Relaxed surfaces of ZrBiNi (F-43m)

Miller indices refer to the conventional cell with roughly a = 6.2 Å. A slab's termination, or an adsorbate's site, needn't be the most stable one. Unless it was free, the lattice is the bulk crystal's, which may come from another functional.

A (111) slab (2 Bi, 2 Ni and 2 Zr atoms), relaxed in RPBE with the first 4 atoms held:
6
Lattice="4.4831 0 0 -2.2415 3.8825 0 0 0 20.4906" pbc="T T F"
Ni 2.242 1.294 8.415
Zr 0 0 9.33
Bi 2.242 1.294 11.16
Ni 0 0 12.076
Bi 0 2.588 7.44
Zr 0 2.588 12.843

A (111) slab (2 Bi, 2 Ni and 2 Zr atoms), relaxed in RPBE with the first 3 atoms held:
6
Lattice="4.4831 0 0 -2.2415 3.8825 0 0 0 20.4906" pbc="T T F"
Bi 0 2.588 6.19
Ni 2.242 1.294 7.165
Zr 0 0 8.08
Bi 2.242 1.294 9.886
Ni 0 0 10.974
Zr 0 2.588 11.625

A (111) slab with CO added as an adsorbate (6 Bi, 1 C, 6 Ni, 1 O and 6 Zr atoms), relaxed in RPBE with the first 9 atoms held:
20
Lattice="0 7.7649 0 -6.7246 3.8825 0 0 0 20.4906" pbc="T T F"
Bi -4.483 2.588 6.19
Bi 0 2.588 6.19
Bi -2.242 6.471 6.19
Ni -2.242 1.294 7.165
Ni -4.483 5.177 7.165
Ni 0 5.177 7.165
Zr 0 0 8.08
Zr -2.242 3.882 8.08
Zr -4.483 7.765 8.08
Bi -0.11 5.24 9.949
Bi -2.142 1.358 9.985
Bi -4.489 5.059 9.984
Ni -4.492 7.77 10.641
Ni -2.22 3.887 11.055
Ni -6.718 11.626 11.055
Zr -2.512 6.626 11.908
Zr -6.473 6.689 11.874
Zr -4.546 10.026 11.874
C -4.701 7.892 12.725
O -3.625 7.267 13.444

A (111) slab with CO added as an adsorbate (6 Bi, 1 C, 6 Ni, 1 O and 6 Zr atoms), relaxed in RPBE with the first 9 atoms held:
20
Lattice="0 7.7649 0 -6.7246 3.8825 0 0 0 20.4906" pbc="T T F"
Bi -4.483 2.588 6.19
Bi 0 2.588 6.19
Bi -2.242 6.471 6.19
Ni -2.242 1.294 7.165
Ni -4.483 5.177 7.165
Ni 0 5.177 7.165
Zr 0 0 8.08
Zr -2.242 3.882 8.08
Zr -4.483 7.765 8.08
Bi -4.47 5.17 9.844
Bi -2.29 1.343 9.958
Bi -6.707 8.991 9.976
Ni -0.118 7.687 10.836
Ni -4.455 7.716 10.95
Ni -2.28 3.932 10.963
Zr -2.302 6.46 11.64
Zr -4.581 2.787 11.876
Zr -6.592 6.165 11.856
C -6.069 4.363 12.849
O -5.517 3.431 13.615

A (111) slab (6 Bi, 6 Ni and 6 Zr atoms), relaxed in RPBE with the first 9 atoms held:
18
Lattice="0 7.7649 0 -6.7246 3.8825 0 0 0 20.4906" pbc="T T F"
Bi -4.483 2.588 6.19
Bi 0 2.588 6.19
Bi -2.242 6.471 6.19
Ni -2.242 1.294 7.165
Ni -4.483 5.177 7.165
Ni 0 5.177 7.165
Zr 0 0 8.08
Zr -2.242 3.882 8.08
Zr -4.483 7.765 8.08
Bi -2.242 1.294 9.875
Bi -4.484 5.177 9.875
Bi 0 5.177 9.876
Ni 0 0 10.967
Ni -2.242 3.883 10.967
Ni -4.484 7.765 10.968
Zr -4.483 2.591 11.619
Zr -0.002 2.587 11.619
Zr -2.24 6.47 11.618
